Relaxed point defects in TiAl2Rh3 (P-3m1)

Each is one defect in a periodic cell, named by the atoms that it adds and removes. Nearby atoms may have rearranged, and its site needn't be the most stable one. Unless it was free, the lattice is the bulk crystal's, which may come from another functional.

One Ti vacancy (Al24Rh36Ti11), relaxed in r2SCAN:
71
Lattice="8.5269 0 -5.2417 -4.2635 7.3845 -5.2417 4.2635 7.3845 5.2417" pbc="T T T"
Rh 4.263 7.385 -7.865
Al 4.261 4.93 -7.022
Al 2.139 8.614 -7.022
Al 6.39 8.609 -7.022
Rh 2.117 6.149 -6.12
Rh 6.407 6.143 -6.12
Rh 4.267 9.861 -6.12
Ti 4.263 7.385 -5.288
Ti 2.132 3.692 -5.242
Ti 6.418 3.666 -5.243
Ti -0.034 7.378 -5.243
Ti 6.407 11.11 -5.243
Rh 6.4 1.235 -4.371
Rh -0.001 4.915 -4.354
Rh 4.272 4.923 -4.383
Rh 8.534 4.926 -4.354
Rh -2.13 8.609 -4.371
Rh 2.128 8.607 -4.383
Rh 6.39 8.623 -4.383
Rh 4.257 12.312 -4.354
Rh 8.521 12.309 -4.371
Al 8.534 2.42 -3.506
Al 4.299 2.452 -3.491
Al 2.14 6.147 -3.479
Al -2.172 6.169 -3.506
Al 6.397 6.164 -3.479
Al -0.026 9.82 -3.491
Al 4.254 9.842 -3.479
Al 8.518 9.882 -3.491
Al 6.428 13.565 -3.506
Rh 4.263 0 -2.621
Rh -2.132 3.692 -2.621
Rh 2.157 3.681 -2.623
Rh 6.417 3.708 -2.618
Rh 0.003 7.357 -2.618
Rh 4.263 7.385 -2.621
Rh 8.524 7.412 -2.623
Rh 2.11 11.061 -2.623
Rh 6.37 11.088 -2.618
Al 0.009 4.887 -1.75
Al 4.273 4.927 -1.763
Al 8.553 4.949 -1.75
Al 2.13 8.605 -1.763
Al 6.387 8.622 -1.763
Al 4.228 12.317 -1.75
Al 2.099 1.204 -1.735
Al 10.699 8.6 -1.735
Al -0.007 12.35 -1.735
Rh 0.006 2.46 -0.871
Rh 4.27 2.457 -0.888
Rh 2.136 6.146 -0.859
Rh 6.399 6.162 -0.859
Rh 10.657 6.16 -0.871
Rh -0.007 9.843 -0.888
Rh 4.255 9.846 -0.859
Rh 8.528 9.854 -0.888
Rh 2.127 13.534 -0.871
Ti 2.12 3.659 0.001
Ti 6.395 3.692 0
Ti 0 7.385 0
Ti 4.263 7.385 0.046
Ti 8.561 7.391 0.001
Ti 2.109 11.103 0.001
Rh 4.26 4.908 0.878
Rh 2.12 8.626 0.878
Rh 6.41 8.62 0.878
Al 2.137 6.16 1.781
Al 6.388 6.155 1.781
Al 4.266 9.839 1.781
Rh 2.132 3.692 2.621
Rh 4.263 7.385 2.623

One Rh vacancy (Al24Rh35Ti12), relaxed in r2SCAN:
71
Lattice="8.5269 0 -5.2417 -4.2635 7.3845 -5.2417 4.2635 7.3845 5.2417" pbc="T T T"
Rh 4.255 7.351 -7.863
Al 4.251 4.919 -7.018
Al 6.333 8.642 -6.986
Al 2.186 8.656 -6.986
Rh 2.122 6.171 -6.116
Rh 6.389 6.157 -6.112
Ti 2.128 3.707 -5.251
Ti 4.257 7.496 -5.276
Ti 2.232 11.027 -5.276
Ti 6.302 11.015 -5.276
Ti 6.391 3.704 -5.237
Ti -0.01 7.395 -5.234
Ti 8.523 7.371 -5.234
Ti 8.519 14.76 -5.237
Rh 6.405 1.244 -4.351
Rh -0.01 4.923 -4.366
Rh 8.534 4.907 -4.351
Rh 4.247 4.972 -4.4
Rh -2.149 8.617 -4.351
Rh 2.119 8.615 -4.358
Rh 6.402 8.604 -4.358
Rh 4.269 12.319 -4.358
Rh 8.493 12.269 -4.4
Al 4.26 2.487 -3.482
Al -2.152 6.138 -3.482
Al 2.121 6.165 -3.48
Al 6.389 6.158 -3.479
Al 0.006 9.849 -3.479
Al 4.263 9.846 -3.525
Al 8.523 9.831 -3.48
Al 6.395 13.531 -3.479
Al 8.527 2.462 -3.377
Rh 4.274 0.028 -2.608
Rh 2.128 3.705 -2.625
Rh 6.37 3.716 -2.622
Rh -0.029 7.38 -2.608
Rh 4.259 7.398 -2.621
Rh 8.545 7.361 -2.608
Rh -2.098 11.087 -2.622
Rh 2.146 11.074 -2.621
Rh 6.386 11.066 -2.621
Rh 10.649 11.068 -2.625
Al 2.135 1.241 -1.754
Al -0.011 4.92 -1.754
Al 4.266 4.936 -1.777
Al 2.121 8.612 -1.758
Al 6.403 8.608 -1.758
Al 10.666 8.607 -1.754
Al 0.01 12.298 -1.777
Al 4.266 12.318 -1.758
Al 8.535 4.856 -1.744
Rh 0 2.462 -0.864
Rh 4.27 2.466 -0.871
Rh 10.659 6.146 -0.871
Rh 2.131 6.15 -0.875
Rh 6.415 6.154 -0.874
Rh -0.01 9.829 -0.874
Rh 4.263 9.846 -0.879
Rh 8.531 9.847 -0.875
Rh 2.129 13.541 -0.875
Ti 2.144 3.69 0.005
Ti 4.278 7.38 -0.009
Ti 8.541 7.388 0.008
Ti 2.12 11.066 -0.009
Rh 4.314 4.913 0.842
Rh 2.137 8.607 0.876
Rh 6.4 8.624 0.876
Al 2.156 6.144 1.76
Al 6.411 6.158 1.761
Al 4.263 9.846 1.766
Rh 4.276 7.381 2.617

One Al vacancy (Al23Rh36Ti12), relaxed in r2SCAN:
71
Lattice="8.5269 0 -5.2417 -4.2635 7.3845 -5.2417 4.2635 7.3845 5.2417" pbc="T T T"
Rh 6.384 3.699 -7.862
Rh 4.258 7.371 -7.865
Al 4.259 4.943 -7.02
Al 2.162 8.638 -7.032
Al 6.36 8.63 -7.032
Rh 2.115 6.162 -6.112
Rh 6.396 6.151 -6.113
Rh 4.263 9.846 -6.088
Ti 4.262 7.397 -5.264
Ti 6.386 11.069 -5.264
Ti 8.522 0.044 -5.207
Ti 2.131 3.7 -5.242
Ti 6.436 3.675 -5.207
Ti 8.529 7.349 -5.233
Ti -0.032 7.401 -5.233
Rh 6.402 1.24 -4.363
Rh -0.007 4.923 -4.363
Rh 4.262 4.931 -4.392
Rh 8.532 4.912 -4.363
Rh -2.143 8.616 -4.363
Rh 2.12 8.611 -4.372
Rh 6.404 8.608 -4.372
Rh 4.265 12.319 -4.372
Rh 8.521 12.302 -4.392
Al 4.273 2.472 -3.477
Al 6.4 6.146 -3.478
Al -2.146 6.157 -3.477
Al 2.133 6.155 -3.481
Al -0.009 9.845 -3.478
Al 4.263 9.846 -3.493
Al 8.526 9.846 -3.481
Al 6.399 13.546 -3.478
Rh 4.259 0.006 -2.611
Rh 2.143 3.698 -2.621
Rh 6.386 3.704 -2.623
Rh -0.003 7.378 -2.611
Rh 4.271 7.387 -2.626
Rh 8.534 7.386 -2.611
Rh -2.117 11.079 -2.623
Rh 2.13 11.069 -2.626
Rh 6.389 11.082 -2.626
Al 2.122 1.234 -1.755
Al 0.002 4.913 -1.755
Al 4.283 4.917 -1.778
Al 8.532 4.885 -1.79
Al 2.133 8.608 -1.764
Al 6.401 8.62 -1.764
Al 10.666 8.622 -1.755
Al -0.015 12.294 -1.778
Al 4.256 12.31 -1.764
Rh 0 2.462 -0.869
Rh 4.261 2.462 -0.872
Rh 2.145 6.146 -0.875
Rh 6.411 6.165 -0.871
Rh 10.66 6.156 -0.872
Rh 0.002 9.827 -0.871
Rh 4.263 9.846 -0.869
Rh 8.527 9.862 -0.875
Rh 2.118 13.531 -0.875
Ti 2.096 3.666 0.034
Ti 6.407 3.688 -0.022
Ti 4.27 7.382 0
Ti 8.557 7.404 0.009
Ti 2.126 11.072 0
Rh 4.271 4.921 0.85
Rh 2.135 8.609 0.878
Rh 6.399 8.621 0.878
Al 2.136 6.14 1.765
Al 6.396 6.152 1.761
Al 4.263 9.846 1.787
Rh 4.263 7.372 2.621
